Relaxed structures from a DFT study of Ta(NMe2)5 adsorbed on TiN(111), with a full layer of O in the places of the next N, and H on one O in three

They can include metastable forms and reference structures, such as a clean host or a free molecule. Learned potentials proposed many of the starting structures, and made any amorphous part.

A slab (C10H37N68O42TaTi84), relaxed in vdW-DF2 with the first 84 atoms held:
242
Lattice="14.0279 0 0 -7.014 12.1485 0 0 0 34.8432" pbc="T T F"
O 4.676 0 5.124
O 1.669 0.579 5.124
O 12.692 1.157 5.124
O 9.686 1.736 5.124
O 6.68 2.314 5.124
O 3.674 2.892 5.124
O 0.668 3.471 5.124
O -2.338 4.049 5.124
O 8.684 4.628 5.124
O 5.678 5.206 5.124
O 2.672 5.785 5.124
O -0.334 6.364 5.124
O -3.34 6.942 5.124
O 7.682 7.52 5.124
O 4.676 8.099 5.124
O 1.67 8.677 5.124
O -1.336 9.256 5.124
O -4.342 9.835 5.124
O 6.68 10.413 5.124
O 3.674 10.992 5.124
O 0.668 11.57 5.124
Ti 9.352 0 6.098
Ti 6.346 0.579 6.098
Ti 3.34 1.157 6.098
Ti 0.334 1.736 6.098
Ti 11.356 2.314 6.098
Ti 8.35 2.892 6.098
Ti 5.344 3.471 6.098
Ti 2.338 4.049 6.098
Ti -0.668 4.628 6.098
Ti 10.354 5.206 6.098
Ti 7.348 5.785 6.098
Ti 4.342 6.364 6.098
Ti 1.336 6.942 6.098
Ti -1.67 7.52 6.098
Ti -4.676 8.099 6.098
Ti 6.346 8.677 6.098
Ti 3.34 9.256 6.098
Ti 0.334 9.835 6.098
Ti -2.672 10.413 6.098
Ti -5.678 10.992 6.098
Ti 5.344 11.57 6.098
N 0 0 7.348
N 11.022 0.579 7.348
N 8.016 1.157 7.348
N 5.01 1.736 7.348
N 2.005 2.314 7.348
N -1.002 2.892 7.348
N 10.02 3.471 7.348
N 7.014 4.049 7.348
N 4.008 4.628 7.348
N 1.002 5.206 7.348
N -2.004 5.785 7.348
N 9.018 6.364 7.348
N 6.013 6.942 7.348
N 3.006 7.52 7.348
N 0 8.099 7.348
N -3.006 8.677 7.348
N 8.016 9.256 7.348
N 5.01 9.835 7.348
N 2.005 10.413 7.348
N -1.002 10.992 7.348
N -4.008 11.57 7.348
Ti 4.676 0 8.597
Ti 1.669 0.579 8.597
Ti 12.692 1.157 8.597
Ti 9.686 1.736 8.597
Ti 6.68 2.314 8.597
Ti 3.674 2.892 8.597
Ti 0.668 3.471 8.597
Ti -2.338 4.049 8.597
Ti 8.684 4.628 8.597
Ti 5.678 5.206 8.597
Ti 2.672 5.785 8.597
Ti -0.334 6.364 8.597
Ti -3.34 6.942 8.597
Ti 7.682 7.52 8.597
Ti 4.676 8.099 8.597
Ti 1.67 8.677 8.597
Ti -1.336 9.256 8.597
Ti -4.342 9.835 8.597
Ti 6.68 10.413 8.597
Ti 3.674 10.992 8.597
Ti 0.668 11.57 8.597
N 8.355 2.892 9.849
N 5.345 3.469 9.848
N 7.352 5.784 9.848
N 4.343 6.356 9.85
N 1.336 6.943 9.847
N -1.664 7.52 9.847
N 9.353 8.093 9.849
N 6.344 8.68 9.85
N 0.336 9.831 9.847
N 5.346 11.566 9.85
N 9.351 0.003 9.852
N 6.356 0.578 9.852
N 3.341 1.153 9.85
N 0.332 1.738 9.851
N 11.363 2.314 9.852
N 2.345 4.05 9.851
N -0.666 4.623 9.852
N 10.352 5.209 9.852
N 3.346 9.257 9.852
N -2.673 10.415 9.851
N -5.671 10.993 9.85
Ti 11.026 0.575 11.1
Ti 8.027 1.17 11.121
Ti 5.016 1.728 11.096
Ti 2.007 2.312 11.099
Ti -0.996 2.895 11.136
Ti 10.029 3.469 11.1
Ti 7.017 4.045 11.096
Ti 4.022 4.617 11.12
Ti 1.015 5.201 11.094
Ti -2.007 5.782 11.093
Ti 9.012 6.359 11.122
Ti 6.018 6.939 11.095
Ti 3.017 7.511 11.089
Ti 0.005 8.099 11.127
Ti -3.007 8.667 11.09
Ti 8.023 9.255 11.094
Ti 5.011 9.834 11.132
Ti 2.006 10.421 11.095
Ti -0.99 10.995 11.095
Ti -4.001 11.569 11.13
Ti -7.008 12.147 11.094
N -0.329 6.364 12.349
N 1.683 0.569 12.367
N 12.698 1.167 12.369
N 9.677 1.727 12.368
N 6.694 2.3 12.363
N 3.678 2.904 12.366
N 0.663 3.467 12.368
N -2.326 4.042 12.37
N 8.694 4.638 12.366
N 5.669 5.202 12.362
N 2.675 5.783 12.366
N -3.333 6.939 12.367
N 7.699 7.508 12.363
N 4.682 8.106 12.361
N 1.668 8.677 12.351
N -1.326 9.252 12.35
N -4.338 9.842 12.361
N 6.674 10.408 12.364
N 3.685 10.984 12.366
N 0.672 11.562 12.371
N -2.344 12.144 12.363
Ti 6.264 0.536 13.57
Ti 3.366 1.254 13.581
Ti 0.413 1.672 13.578
Ti 11.262 2.282 13.584
Ti 8.372 2.987 13.576
Ti 5.421 3.405 13.569
Ti 2.243 4.032 13.581
Ti -0.646 4.722 13.575
Ti 10.443 5.156 13.58
Ti 7.257 5.751 13.576
Ti 4.352 6.456 13.568
Ti 1.347 6.938 13.607
Ti -1.675 7.519 13.608
Ti -4.644 8.187 13.573
Ti 6.424 8.606 13.569
Ti 3.251 9.226 13.57
Ti 0.338 9.832 13.641
Ti -2.6 10.348 13.562
Ti -5.768 10.956 13.58
Ti 5.363 11.667 13.579
Ti 2.403 12.075 13.577
O 11.023 0.569 14.619
O 5.021 1.726 14.613
O 2.011 2.318 14.614
O 10.028 3.475 14.615
O 7.019 4.046 14.613
O 1.01 5.219 14.627
O -1.992 5.793 14.631
O 6.01 6.939 14.613
O 3.008 7.524 14.607
O 0.015 8.086 14.633
O -3 8.673 14.605
O 8.026 9.249 14.609
O 2.004 10.405 14.631
O -0.999 10.978 14.61
O -7.008 12.144 14.615
O 8.021 1.159 14.724
O -0.997 2.889 14.724
O 4.019 4.618 14.717
O 9.02 6.361 14.722
O 5.025 9.827 14.702
O -4.003 11.567 14.719
H 8.027 1.201 15.692
H -0.994 2.861 15.692
H 4.059 4.574 15.684
H 8.994 6.353 15.69
H 5.055 9.819 15.669
H -4.014 11.569 15.688
H 2.068 6.35 16.643
H 0.098 7.504 16.554
H -2.265 7.39 16.74
H -1.608 9.018 16.902
H -0.715 11.342 16.875
H 3.779 6.498 17.006
H 1.032 11.177 17.014
H -1.01 5.505 17.093
H 4.105 10.67 17.256
C 2.799 6.256 17.438
C -1.667 8.043 17.374
H 4.002 8.905 17.444
N -0.276 7.464 17.519
C 0.12 11.361 17.582
H 2.824 5.206 17.771
C -0.441 6.004 17.881
H 7.177 0.218 18.029
H 0.52 5.52 17.997
C 4.016 9.85 17.982
H -2.125 8.121 18.36
H 9.903 0.011 18.596
N 2.509 7.152 18.573
H 4.901 9.884 18.632
N -0.055 10.339 18.643
H -2.177 10.623 18.628
H -0.994 5.945 18.821
N 2.774 10.034 18.766
Ta 1.213 8.733 18.897
H 4.576 7.18 19.134
C -1.339 10.577 19.334
C 2.79 11.387 19.369
C 3.591 6.996 19.581
H -1.304 11.545 19.856
H 1.881 11.576 19.935
H 3.592 5.971 19.975
H 3.65 11.483 20.045
H -1.546 9.796 20.065
H 3.464 7.685 20.417
H 0.827 6.269 20.651
N 0.725 8.388 20.817
C 0.702 7.032 21.416
H 0.611 10.417 21.432
H -0.256 6.864 21.924
C 0.608 9.42 21.868
H 1.503 6.918 22.159
H -0.324 9.29 22.432
H 1.443 9.346 22.576
